Relaxed structures from a DFT study of the C54 TiSi2(001) / 3 atomic planes of N-terminated rock-salt TiN(111) / bcc Mo(110) junction

They can include metastable forms and reference structures, such as a clean host or a free molecule. Learned potentials proposed many of the starting structures, and made any amorphous part.

The stack (Mo98N36Si70Ti53), relaxed in r2SCAN under constraints:
257
Lattice="8.1175 0 0 -3.7439 17.0986 0 0 0 36" pbc="T T F"
Ti 2.052 1.221 6.5
Si 4.787 1.224 6.508
Si 7.434 1.219 6.508
Si 0.773 3.667 6.508
Si 3.42 3.661 6.508
Ti 6.156 3.664 6.5
Si -0.594 6.104 6.508
Ti 2.142 6.107 6.5
Si 4.877 6.109 6.508
Ti -1.872 8.549 6.5
Si 3.51 8.547 6.508
Si 0.863 8.552 6.508
Si -0.504 10.989 6.508
Ti 2.232 10.992 6.5
Si 4.967 10.995 6.508
Ti -1.782 13.435 6.5
Si 0.953 13.437 6.508
Si 3.6 13.432 6.508
Si -3.06 15.88 6.508
Si -0.414 15.875 6.508
Ti 2.322 15.877 6.5
Ti 0 0 8.638
Si 2.735 0.003 8.63
Si 1.368 2.44 8.63
Ti 4.104 2.443 8.638
Si 6.839 2.445 8.63
Ti 0.09 4.885 8.638
Si 2.825 4.888 8.63
Si 5.472 4.883 8.63
Si -1.188 7.331 8.63
Si 1.458 7.325 8.63
Ti 4.194 7.328 8.638
Ti 0.18 9.771 8.638
Si 2.915 9.773 8.63
Si 5.562 9.768 8.63
Si -1.099 12.216 8.63
Si 1.548 12.211 8.63
Ti 4.284 12.213 8.638
Si -2.465 14.653 8.63
Ti 0.27 14.656 8.638
Si 3.005 14.659 8.63
Si 1.638 17.096 8.63
Si 3.346 1.216 10.735
Ti 6.083 1.254 10.735
Ti 2.314 13.403 10.721
Si 5.042 13.415 10.737
Ti -1.729 15.879 10.725
Si 0.982 15.887 10.724
Si 3.682 15.857 10.704
Si 0.717 1.236 10.784
Ti 2.074 3.648 10.764
Si -0.664 3.661 10.789
Si 4.8 3.726 10.786
Si 0.803 6.137 10.773
Si 3.437 6.121 10.838
Ti 6.176 6.112 10.784
Si -0.543 8.538 10.783
Ti 2.198 8.548 10.81
Si 4.937 8.539 10.826
Si 3.585 10.939 10.805
Ti -1.792 10.992 10.76
Si 0.945 10.986 10.795
Si -0.423 13.418 10.766
Si 1.612 14.672 12.727
Si 3.072 17.059 12.711
Si 1.3 4.894 12.806
Si -1.083 9.767 12.833
Ti 4.333 14.632 12.819
Si -1.008 14.656 12.825
Si 1.337 0.002 12.851
Ti 4.087 0.031 12.867
Si 2.762 2.343 12.897
Si 5.354 2.486 12.861
Si 6.812 4.817 12.905
Si 5.487 7.31 12.947
Si 2.995 12.189 12.875
Si -2.461 12.272 12.863
Ti 0.005 2.414 12.973
Ti 0.107 7.329 12.974
Si 2.863 7.353 13.001
Si 1.562 9.864 12.965
Ti 0.259 12.252 12.957
Ti 4.027 4.855 13.07
Ti 4.332 9.769 13.064
Ti 2.384 15.854 14.818
Si 7.688 0.748 14.924
Si 5.211 1.144 14.881
Si 3.596 13.357 14.916
Si -3.015 15.723 14.926
Si -0.385 15.959 14.917
Si 2.731 3.556 14.979
Si -0.802 6.044 15.035
Ti 1.908 6.001 15.038
Ti -1.732 8.636 15.042
Si 0.926 8.595 15.031
Si -0.148 10.802 15.033
Si 5.138 11.32 15.02
Si 0.803 13.794 14.965
Ti 5.97 3.611 15.112
Si 0.339 3.924 15.064
Ti -1.741 13.517 15.072
Ti 2.055 1.047 15.193
Si 3.706 8.786 15.321
Ti 2.409 11.153 15.257
Si 4.569 5.819 15.353
N 4.12 7.308 16.318
N 5.349 1.821 16.513
N 0.306 0.804 16.604
N 2.588 2.66 16.557
N -2.276 11.988 16.598
N 2.99 12.945 16.601
N 0.023 13.807 16.609
N -2.808 14.907 16.559
N -0.606 16.787 16.55
N -0.415 3.584 16.679
N 4.854 4.64 16.699
N 1.254 8.241 16.75
N 3.514 9.99 16.697
N 0.667 11.068 16.668
N -1.047 6.423 16.782
N 2.329 15.779 16.758
N 1.872 5.452 16.928
N -1.661 9.225 16.897
Ti 6.621 0.392 17.479
Ti 3.683 1.331 17.674
Ti 1.244 12.688 17.746
Ti 0.61 15.578 17.734
Ti 0.762 2.308 17.79
Ti 5.967 3.234 17.844
Ti 4.149 11.717 17.781
Ti -1.661 13.619 17.81
Ti 3.523 14.574 17.752
Ti -2.324 16.497 17.758
Ti 3.083 4.192 17.855
Ti 0.161 5.145 17.937
Ti 2.363 7.022 17.947
Ti -0.486 7.975 17.893
Ti 4.774 8.977 17.94
Ti 1.82 9.847 17.903
Ti -1.049 10.802 17.901
Ti 5.409 6.07 18.03
N 4.933 0.055 18.894
N 1.983 0.986 18.917
N -1.094 15.247 18.95
N 4.069 16.212 18.901
N 7.141 1.88 18.951
N 4.235 2.838 19.005
N 2.48 11.494 19.002
N -0.412 12.45 19.023
N 4.771 13.347 18.988
N 1.83 14.302 18.972
N 1.28 3.808 19.086
N 6.491 4.773 19.125
N 3.582 5.753 19.118
N 0.718 6.746 19.15
N 3.04 8.63 19.117
N 0.158 9.591 19.114
N 5.378 10.547 19.083
N 5.916 7.692 19.162
Mo 0.262 0.636 20.205
Mo 5.413 1.566 20.239
Mo 2.51 2.493 20.241
Mo 3.092 13.098 20.24
Mo 0.151 14.052 20.249
Mo -2.786 14.975 20.216
Mo 2.396 15.9 20.199
Mo -0.544 16.832 20.195
Mo -0.529 3.403 20.323
Mo 4.742 4.379 20.299
Mo 1.845 5.335 20.309
Mo -0.97 6.328 20.303
Mo 4.224 7.286 20.327
Mo 1.395 8.295 20.335
Mo -1.503 9.266 20.305
Mo 3.701 10.239 20.27
Mo 0.825 11.211 20.274
Mo -2.095 12.166 20.285
Mo 1.712 0.279 22.502
Mo 6.839 1.134 22.51
Mo 3.842 1.989 22.532
Mo 0.839 2.851 22.549
Mo 1.821 13.957 22.545
Mo -1.179 14.807 22.526
Mo 3.944 15.661 22.511
Mo 0.955 16.517 22.507
Mo 5.932 3.699 22.588
Mo 2.907 4.55 22.617
Mo -1.244 7.969 22.644
Mo 3.768 8.845 22.63
Mo 0.696 9.705 22.627
Mo 5.758 10.561 22.616
Mo 2.729 11.418 22.596
Mo -0.29 12.266 22.591
Mo 4.82 13.115 22.57
Mo -0.143 5.397 22.651
Mo 4.928 6.247 22.662
Mo 1.84 7.105 22.667
Mo 0.18 0.711 24.792
Mo 5.279 1.557 24.803
Mo 2.258 2.407 24.813
Mo 7.35 3.253 24.827
Mo 4.319 4.106 24.845
Mo 5.35 8.414 24.845
Mo 2.315 9.279 24.842
Mo -0.724 10.14 24.839
Mo 4.358 11.001 24.836
Mo 1.328 11.856 24.829
Mo -1.702 12.711 24.822
Mo 3.392 13.563 24.813
Mo 0.373 14.416 24.806
Mo -2.64 15.267 24.797
Mo 2.463 16.113 24.791
Mo -0.549 16.96 24.793
Mo 1.286 4.957 24.852
Mo 6.362 5.817 24.859
Mo 3.317 6.682 24.855
Mo 0.273 7.549 24.856
Mo 1.664 0.289 27.058
Mo 6.753 1.144 27.058
Mo 3.725 1.999 27.058
Mo 0.697 2.854 27.058
Mo 5.786 3.709 27.058
Mo 2.758 4.564 27.058
Mo -0.271 5.419 27.058
Mo 4.819 6.274 27.058
Mo 1.79 7.128 27.058
Mo -1.238 7.983 27.058
Mo 3.851 8.838 27.058
Mo 0.823 9.693 27.058
Mo -2.206 10.548 27.058
Mo 2.884 11.403 27.058
Mo -0.145 12.258 27.058
Mo 4.944 13.113 27.058
Mo 1.916 13.968 27.058
Mo -1.112 14.823 27.058
Mo 3.977 15.678 27.058
Mo 0.949 16.533 27.058
Mo 0.15 0.716 29.299
Mo 5.239 1.571 29.299
Mo 2.211 2.426 29.299
Mo 7.3 3.281 29.299
Mo 4.272 4.136 29.299
Mo 1.244 4.991 29.299
Mo 6.333 5.846 29.299
Mo 3.304 6.701 29.299
Mo 0.276 7.556 29.299
Mo 5.365 8.411 29.299
Mo 2.337 9.266 29.299
Mo -0.691 10.121 29.299
Mo 4.398 10.976 29.299
Mo 1.369 11.831 29.299
Mo -1.659 12.686 29.299
Mo 3.43 13.54 29.299
Mo 0.402 14.395 29.299
Mo -2.626 15.25 29.299
Mo 2.463 16.105 29.299
Mo -0.565 16.96 29.299

The stack (Mo98N36Si70Ti53), relaxed in r2SCAN under constraints:
257
Lattice="8.1175 0 0 -3.7439 17.0986 0 0 0 36" pbc="T T F"
Ti 2.052 1.221 6.5
Si 4.787 1.224 6.508
Si 7.434 1.219 6.508
Si 0.773 3.667 6.508
Si 3.42 3.661 6.508
Ti 6.156 3.664 6.5
Si -0.594 6.104 6.508
Ti 2.142 6.107 6.5
Si 4.877 6.109 6.508
Ti -1.872 8.549 6.5
Si 3.51 8.547 6.508
Si 0.863 8.552 6.508
Si -0.504 10.989 6.508
Ti 2.232 10.992 6.5
Si 4.967 10.995 6.508
Ti -1.782 13.435 6.5
Si 0.953 13.437 6.508
Si 3.6 13.432 6.508
Si -3.06 15.88 6.508
Si -0.414 15.875 6.508
Ti 2.322 15.877 6.5
Ti 0 0 8.638
Si 2.735 0.003 8.63
Si 1.368 2.44 8.63
Ti 4.104 2.443 8.638
Si 6.839 2.445 8.63
Ti 0.09 4.885 8.638
Si 2.825 4.888 8.63
Si 5.472 4.883 8.63
Si -1.188 7.331 8.63
Si 1.458 7.325 8.63
Ti 4.194 7.328 8.638
Ti 0.18 9.771 8.638
Si 2.915 9.773 8.63
Si 5.562 9.768 8.63
Si -1.099 12.216 8.63
Si 1.548 12.211 8.63
Ti 4.284 12.213 8.638
Si -2.465 14.653 8.63
Ti 0.27 14.656 8.638
Si 3.005 14.659 8.63
Si 1.638 17.096 8.63
Si 0.695 1.244 10.713
Si 3.388 1.214 10.735
Ti 6.103 1.221 10.733
Si -0.661 3.677 10.747
Ti 2.069 3.689 10.728
Ti -1.719 15.851 10.738
Si 1.019 15.893 10.74
Si 4.807 3.675 10.774
Si 0.8 6.147 10.803
Si 3.441 6.102 10.794
Ti 6.178 6.1 10.761
Ti 2.181 8.544 10.798
Si -0.556 8.557 10.816
Si 4.921 8.553 10.776
Ti -1.804 10.987 10.778
Si 0.932 10.975 10.826
Si 3.571 10.964 10.762
Si -0.434 13.381 10.781
Si 5.027 13.443 10.782
Ti 2.291 13.456 10.757
Si 3.65 15.872 10.786
Si 1.295 0.047 12.725
Si 2.773 2.429 12.751
Si 5.388 2.446 12.845
Ti 0.047 2.467 12.844
Si 5.462 7.328 12.829
Si 3.057 12.206 12.788
Si 6.784 0.003 12.869
Si 6.849 4.826 12.877
Si 1.388 4.903 12.884
Si 2.817 7.229 12.949
Si -1.118 9.79 12.931
Ti 4.258 9.765 12.949
Si -2.443 12.282 12.886
Si -0.984 14.619 12.858
Si 1.61 14.757 12.894
Ti 0.287 17.072 12.886
Ti 4.122 4.842 12.967
Ti 0.046 7.321 13.041
Si 1.506 9.733 12.971
Ti 0.335 12.243 13.046
Ti 4.367 14.689 12.966
Ti 1.991 1.241 14.855
Si 0.807 3.753 14.943
Si -0.863 15.948 14.886
Si 4.758 1.139 14.95
Si 7.399 1.374 14.961
Si 3.605 3.302 15.003
Si -0.726 5.774 15.038
Si 4.583 6.283 15.035
Si 3.478 8.486 15.002
Ti 6.144 8.473 15.02
Ti 2.428 11.083 14.99
Si 5.119 11.063 14.991
Si 3.971 13.183 15.035
Si 1.574 13.536 14.972
Si -3.338 16.341 14.953
Ti 6.142 3.581 15.102
Ti -1.649 13.502 15.088
Ti 2.285 16.037 15.199
Ti 2.023 5.948 15.254
Si 0.706 8.294 15.277
Si -0.251 11.257 15.303
N 0.245 9.77 16.247
N -1.057 15.273 16.518
N 4.961 0.297 16.579
N 7.208 2.17 16.602
N 1.444 4.142 16.633
N 6.723 5.109 16.636
N -0.567 12.446 16.646
N 1.703 14.427 16.552
N 4.027 16.282 16.631
N 4.401 3.271 16.653
N 3.775 6.023 16.673
N 0.908 7.105 16.682
N 3.123 8.871 16.706
N 5.359 10.697 16.734
N 4.692 13.523 16.658
N 2.045 1.293 16.797
N 6.072 7.887 16.875
N 2.399 11.66 16.873
Ti -2.294 16.713 17.597
Ti 0.598 15.752 17.689
Ti 6.668 0.571 17.807
Ti 3.781 1.511 17.789
Ti 0.885 2.503 17.803
Ti 3.197 4.396 17.796
Ti 0.315 5.379 17.82
Ti 4.855 9.134 17.824
Ti 1.205 12.909 17.845
Ti -1.72 13.872 17.822
Ti 3.513 14.79 17.803
Ti 6.121 3.462 17.851
Ti 5.488 6.298 17.879
Ti 2.615 7.262 17.874
Ti -0.361 8.142 17.898
Ti 1.961 10.079 17.881
Ti 4.101 11.969 17.88
Ti -1.144 11.079 17.99
N 2.264 16.051 18.944
N -0.642 16.97 18.927
N 0.285 0.845 18.969
N 5.482 1.822 18.997
N 2.66 2.791 19.038
N -0.287 3.747 19.033
N 2.044 5.655 19.029
N 0.65 11.328 19.024
N 2.894 13.231 19.043
N -0.034 14.192 18.997
N -2.925 15.123 18.977
N 4.966 4.702 19.081
N -0.872 6.643 19.084
N 4.313 7.574 19.08
N 1.384 8.524 19.078
N -1.561 9.446 19.074
N 3.6 10.384 19.066
N -2.287 12.3 19.071
Mo 4.766 0.226 20.168
Mo 1.948 1.205 20.189
Mo 7.141 2.158 20.211
Mo 1.4 4.094 20.209
Mo 1.652 14.485 20.231
Mo -1.259 15.42 20.232
Mo 3.948 16.383 20.192
Mo 4.357 3.152 20.267
Mo 6.741 5.07 20.295
Mo 3.731 6.015 20.272
Mo 0.906 6.958 20.299
Mo 6.011 7.911 20.319
Mo 3.117 8.839 20.336
Mo 0.15 9.788 20.322
Mo 5.314 10.708 20.327
Mo 2.364 11.644 20.292
Mo -0.571 12.597 20.291
Mo 4.599 13.556 20.279
Mo 7.728 0.676 22.573
Mo 4.667 1.531 22.592
Mo 1.556 2.395 22.589
Mo 6.624 3.249 22.63
Mo 3.529 4.109 22.624
Mo 0.514 4.953 22.608
Mo 5.577 5.793 22.596
Mo 2.564 6.666 22.6
Mo -0.459 7.506 22.578
Mo 4.654 8.375 22.592
Mo 1.648 9.229 22.573
Mo -1.346 10.095 22.574
Mo 3.77 10.957 22.578
Mo 0.77 11.814 22.578
Mo -2.229 12.671 22.584
Mo 2.887 13.522 22.566
Mo -0.116 14.371 22.574
Mo -3.128 15.227 22.574
Mo 1.963 16.079 22.555
Mo -1.071 16.924 22.565
Mo 1.055 0.248 24.824
Mo 6.138 1.098 24.827
Mo 3.105 1.96 24.825
Mo 0.066 2.821 24.841
Mo 5.141 3.681 24.839
Mo 2.102 4.538 24.847
Mo -0.937 5.395 24.841
Mo 4.15 6.246 24.843
Mo 1.117 7.098 24.832
Mo 6.211 7.948 24.825
Mo 3.19 8.804 24.831
Mo 0.171 9.655 24.822
Mo 5.273 10.51 24.825
Mo 2.258 11.362 24.819
Mo -0.759 12.216 24.822
Mo 4.339 13.073 24.822
Mo 1.317 13.928 24.818
Mo -1.711 14.781 24.821
Mo 3.377 15.631 24.819
Mo 0.343 16.484 24.821
Mo 7.636 0.678 27.059
Mo 4.608 1.533 27.059
Mo 1.58 2.388 27.059
Mo 6.669 3.243 27.059
Mo 3.641 4.098 27.059
Mo 0.612 4.953 27.059
Mo 5.701 5.808 27.059
Mo 2.673 6.663 27.059
Mo -0.355 7.518 27.059
Mo 4.734 8.373 27.059
Mo 1.706 9.228 27.059
Mo -1.323 10.083 27.059
Mo 3.767 10.938 27.059
Mo 0.738 11.793 27.059
Mo -2.29 12.647 27.059
Mo 2.799 13.502 27.059
Mo -0.229 14.357 27.059
Mo -3.258 15.212 27.059
Mo 1.832 16.067 27.059
Mo -1.197 16.922 27.059
Mo 1.033 0.251 29.3
Mo 6.122 1.106 29.3
Mo 3.094 1.961 29.3
Mo 0.066 2.816 29.3
Mo 5.155 3.671 29.3
Mo 2.126 4.526 29.3
Mo -0.902 5.381 29.3
Mo 4.187 6.236 29.3
Mo 1.159 7.09 29.3
Mo 6.248 7.945 29.3
Mo 3.22 8.8 29.3
Mo 0.191 9.655 29.3
Mo 5.281 10.51 29.3
Mo 2.252 11.365 29.3
Mo -0.776 12.22 29.3
Mo 4.313 13.075 29.3
Mo 1.285 13.93 29.3
Mo -1.743 14.785 29.3
Mo 3.346 15.64 29.3
Mo 0.317 16.495 29.3

The stack (Mo98N36Si70Ti53), relaxed in r2SCAN under constraints:
257
Lattice="8.1175 0 0 -3.7439 17.0986 0 0 0 36" pbc="T T F"
Ti 2.052 1.221 6.5
Si 4.787 1.224 6.508
Si 7.434 1.219 6.508
Si 0.773 3.667 6.508
Si 3.42 3.661 6.508
Ti 6.156 3.664 6.5
Si -0.594 6.104 6.508
Ti 2.142 6.107 6.5
Si 4.877 6.109 6.508
Ti -1.872 8.549 6.5
Si 3.51 8.547 6.508
Si 0.863 8.552 6.508
Si -0.504 10.989 6.508
Ti 2.232 10.992 6.5
Si 4.967 10.995 6.508
Ti -1.782 13.435 6.5
Si 0.953 13.437 6.508
Si 3.6 13.432 6.508
Si -3.06 15.88 6.508
Si -0.414 15.875 6.508
Ti 2.322 15.877 6.5
Ti 0 0 8.638
Si 2.735 0.003 8.63
Si 1.368 2.44 8.63
Ti 4.104 2.443 8.638
Si 6.839 2.445 8.63
Ti 0.09 4.885 8.638
Si 2.825 4.888 8.63
Si 5.472 4.883 8.63
Si -1.188 7.331 8.63
Si 1.458 7.325 8.63
Ti 4.194 7.328 8.638
Ti 0.18 9.771 8.638
Si 2.915 9.773 8.63
Si 5.562 9.768 8.63
Si -1.099 12.216 8.63
Si 1.548 12.211 8.63
Ti 4.284 12.213 8.638
Si -2.465 14.653 8.63
Ti 0.27 14.656 8.638
Si 3.005 14.659 8.63
Si 1.638 17.096 8.63
Si 4.839 3.64 10.744
Si 3.489 6.097 10.739
Ti 6.217 6.12 10.725
Ti 2.2 8.535 10.719
Si 4.947 8.553 10.739
Ti -1.82 10.983 10.734
Si 0.886 11.018 10.739
Si 3.58 10.973 10.724
Si 0.745 1.209 10.803
Ti 6.123 1.193 10.789
Si -0.595 3.631 10.763
Ti 2.123 3.656 10.755
Si 0.827 6.113 10.771
Si -0.534 8.544 10.777
Si 4.988 13.439 10.793
Si -0.501 13.475 10.8
Ti 2.237 13.478 10.758
Ti -1.76 15.878 10.795
Si 0.982 15.942 10.85
Si 3.613 15.86 10.826
Si 3.385 1.189 10.861
Si 1.495 9.778 12.735
Si 2.976 12.172 12.745
Si 5.431 2.493 12.842
Ti 4.253 4.948 12.837
Si 6.969 4.91 12.761
Si 2.904 7.301 12.827
Si 5.564 7.394 12.849
Si -2.485 12.193 12.849
Si 2.801 2.48 12.923
Si 1.47 4.947 12.863
Ti 0.179 7.354 12.94
Si -1.131 9.748 12.886
Ti 4.227 9.73 12.858
Ti 0.247 12.24 12.915
Si -2.484 17.09 12.908
Ti 0.032 2.433 12.972
Ti 4.319 14.597 13.015
Si -1.062 14.65 12.966
Si 1.495 14.694 12.985
Si 2.967 16.995 13.013
Ti 3.964 0.007 13.234
Ti 2.299 10.872 14.837
Ti 6.275 3.824 14.919
Si 5.124 6.266 14.94
Si 3.54 8.324 14.914
Si 5.039 10.84 14.941
Si 0.891 3.711 15.001
Si 3.545 4.005 15.02
Si -0.266 5.88 15.01
Si 0.654 8.883 14.958
Si -0.432 11.093 15
Si 3.848 12.947 15.016
Si 1.423 13.264 15.005
Si 7.245 1.174 15.104
Ti 1.868 1.272 15.09
Ti 2.271 6.157 15.084
Ti -1.762 13.303 15.108
Si -3.431 16.069 15.07
Si 4.509 1.858 15.198
Ti 6.239 8.563 15.212
Ti 2.209 15.704 15.314
Si -0.534 16.194 15.79
N 3.432 4.964 16.609
N 0.582 6.05 16.627
N 5.746 6.962 16.583
N 2.891 7.861 16.552
N -0.106 8.821 16.629
N 5.195 9.936 16.573
N -0.73 11.787 16.637
N -1.19 14.714 16.648
N 1.273 3.078 16.667
N 4.581 12.898 16.686
N 1.56 13.735 16.726
N 3.931 15.633 16.72
N 2.058 0.238 16.839
N 2.226 10.853 16.793
N 0.955 16.451 16.837
N 7.102 1.268 16.874
N 4.24 2.091 16.947
N 6.452 4.065 16.865
Ti 5.239 5.372 17.691
Ti 4.591 8.268 17.693
Ti 1.669 9.204 17.671
Ti 3.959 11.093 17.737
Ti 0.045 4.386 17.835
Ti 2.324 6.346 17.826
Ti -0.604 7.267 17.754
Ti -1.244 10.163 17.806
Ti 1.062 12.047 17.826
Ti 3.356 13.975 17.841
Ti 0.755 1.547 17.868
Ti 3.029 3.453 17.924
Ti -1.875 13.023 17.879
Ti 5.925 2.526 17.978
Ti 0.467 14.856 18.032
Ti -2.454 15.838 17.975
Ti 2.789 16.8 17.963
Ti 3.688 0.62 18.137
N -1.841 8.547 18.944
N 1.808 4.792 19.037
N -1.121 5.723 19.01
N 4.057 6.686 18.973
N 1.115 7.62 18.971
N 3.349 9.483 18.951
N 0.45 10.418 18.986
N -2.49 11.387 19.011
N 2.747 12.319 19.036
N -0.368 2.876 19.14
N 4.749 3.884 19.088
N -0.19 13.228 19.099
N -3.089 14.202 19.109
N 2.178 15.157 19.144
N 2.465 1.919 19.175
N -0.735 16.081 19.221
N -3.61 17.094 19.177
N 5.438 0.953 19.265
Mo -0.13 8.834 20.235
Mo 5.033 9.767 20.232
Mo 6.487 4.222 20.32
Mo 3.557 5.152 20.304
Mo 0.623 6.075 20.295
Mo 5.772 6.998 20.257
Mo 2.824 7.906 20.257
Mo 2.129 10.698 20.251
Mo -0.822 11.632 20.284
Mo 4.396 12.593 20.302
Mo 1.505 13.541 20.304
Mo 3.838 15.501 20.337
Mo 1.818 0.368 20.359
Mo 7.151 1.383 20.403
Mo 4.219 2.341 20.366
Mo 1.364 3.276 20.367
Mo -1.421 14.501 20.352
Mo 0.982 16.469 20.389
Mo 0.033 3.868 22.609
Mo 5.14 4.735 22.594
Mo 2.136 5.589 22.577
Mo -0.862 6.447 22.556
Mo 4.268 7.308 22.55
Mo 1.277 8.167 22.552
Mo -1.715 9.023 22.552
Mo 3.409 9.871 22.572
Mo 0.411 10.713 22.59
Mo 5.521 11.559 22.61
Mo 2.508 12.403 22.629
Mo 4.072 0.474 22.725
Mo 1.026 1.32 22.71
Mo 6.083 2.168 22.678
Mo 3.059 3.028 22.65
Mo -0.519 13.253 22.655
Mo 4.55 14.116 22.656
Mo 1.487 14.968 22.669
Mo -1.603 15.842 22.688
Mo 3.424 16.7 22.707
Mo 0.684 6.014 24.842
Mo 5.787 6.866 24.836
Mo 2.772 7.713 24.836
Mo -0.243 8.559 24.836
Mo 4.861 9.408 24.841
Mo 1.842 10.259 24.849
Mo 5.673 0.031 24.899
Mo 2.628 0.899 24.906
Mo 7.703 1.759 24.9
Mo 4.666 2.618 24.898
Mo 1.633 3.468 24.88
Mo 6.725 4.315 24.864
Mo 3.703 5.167 24.856
Mo -1.18 11.108 24.859
Mo 3.912 11.964 24.865
Mo 0.882 12.816 24.874
Mo -2.154 13.675 24.876
Mo 2.928 14.535 24.885
Mo -0.108 15.399 24.89
Mo -3.145 16.263 24.9
Mo 4.163 0.445 27.102
Mo 1.135 1.3 27.102
Mo 6.224 2.155 27.102
Mo 3.196 3.01 27.102
Mo 0.167 3.865 27.102
Mo 5.257 4.72 27.102
Mo 2.228 5.575 27.102
Mo -0.8 6.43 27.102
Mo 4.289 7.285 27.102
Mo 1.261 8.14 27.102
Mo -1.768 8.994 27.102
Mo 3.322 9.849 27.102
Mo 0.293 10.704 27.102
Mo 5.383 11.559 27.102
Mo 2.354 12.414 27.102
Mo -0.674 13.269 27.102
Mo 4.415 14.124 27.102
Mo 1.387 14.979 27.102
Mo -1.642 15.834 27.102
Mo 3.448 16.689 27.102
Mo 5.677 0.018 29.343
Mo 2.649 0.873 29.343
Mo 7.738 1.728 29.343
Mo 4.71 2.582 29.343
Mo 1.682 3.437 29.343
Mo 6.771 4.292 29.343
Mo 3.742 5.147 29.343
Mo 0.714 6.002 29.343
Mo 5.803 6.857 29.343
Mo 2.775 7.712 29.343
Mo -0.253 8.567 29.343
Mo 4.836 9.422 29.343
Mo 1.808 10.277 29.343
Mo -1.221 11.132 29.343
Mo 3.868 11.987 29.343
Mo 0.84 12.842 29.343
Mo -2.188 13.697 29.343
Mo 2.901 14.552 29.343
Mo -0.127 15.406 29.343
Mo -3.156 16.261 29.343
